Relaxed surfaces of ScVO4 (Cmcm)

Miller indices refer to the conventional cell with roughly a = 5.7 Å, b = 8.4 Å, c = 6.5 Å. A slab's termination, or an adsorbate's site, needn't be the most stable one. Unless it was free, the lattice is the bulk crystal's, which may come from another functional.

A (011) slab (24 O, 6 Sc and 6 V atoms), relaxed in r2SCAN:
36
Lattice="5.6824 0 0 0 10.6568 0 0 0 22.3795" pbc="T T F"
O 2.841 3.098 7.411
O 2.841 8.085 7.409
O 1.439 5.613 7.574
O 4.244 5.613 7.574
V 2.841 4.752 7.991
Sc 0 6.547 8.596
Sc 2.841 1.583 8.655
O 2.841 10.308 8.827
V 2.841 8.568 8.918
O 2.841 4.656 9.684
O 1.343 7.935 9.682
O 4.34 7.935 9.682
O 1.463 2.179 10.013
O 4.22 2.179 10.013
O 0 5.182 10.104
O 0 10.48 10.153
V 0 1.4 10.625
Sc 2.841 3.335 11.19
Sc 0 8.663 11.19
V 0 5.27 11.755
O 0 6.846 12.227
O 0 1.488 12.275
O 1.463 4.491 12.366
O 4.22 4.491 12.366
O 2.841 2.014 12.695
O 1.343 9.391 12.698
O 4.34 9.391 12.698
V 2.841 8.758 13.462
O 2.841 7.019 13.553
Sc 2.841 5.087 13.725
Sc 0 0.122 13.784
V 2.841 1.918 14.388
O 1.439 1.056 14.806
O 4.244 1.056 14.806
O 2.841 3.572 14.969
O 2.841 9.242 14.971

A (011) slab with H added as an adsorbate (1 H, 24 O, 6 Sc and 6 V atoms, net moment 1 μB), relaxed in r2SCAN with the first 19 atoms held:
37
Lattice="5.6824 0 0 0 10.6568 0 0 0 22.3795" pbc="T T F"
O 2.841 3.098 6.161
O 2.841 8.085 6.159
O 1.439 5.613 6.324
O 4.244 5.613 6.324
V 2.841 4.752 6.741
Sc 0 6.547 7.346
Sc 2.841 1.583 7.405
O 2.841 10.308 7.577
V 2.841 8.568 7.668
O 2.841 4.656 8.434
O 1.343 7.935 8.432
O 4.34 7.935 8.432
O 1.463 2.179 8.763
O 4.22 2.179 8.763
O 0 5.182 8.854
O 0 10.48 8.903
V 0 1.4 9.375
Sc 2.841 3.335 9.94
Sc 0 8.663 9.94
V 0.024 5.276 10.503
O 0.075 1.435 11.027
O 0.042 6.849 10.993
O 1.524 9.507 11.029
O 1.489 4.496 11.134
O 4.222 4.524 11.092
O 2.942 2.017 11.529
O 4.498 9.401 11.665
V 2.802 8.873 12.19
Sc 2.88 5.228 12.432
O 2.894 7.108 12.497
Sc 0.402 10.563 12.489
V 2.939 2.048 13.198
O 1.891 9.538 13.475
O 1.446 1.464 13.639
O 4.428 1.016 13.714
O 3.088 3.668 13.719
H 5.042 1.521 14.269
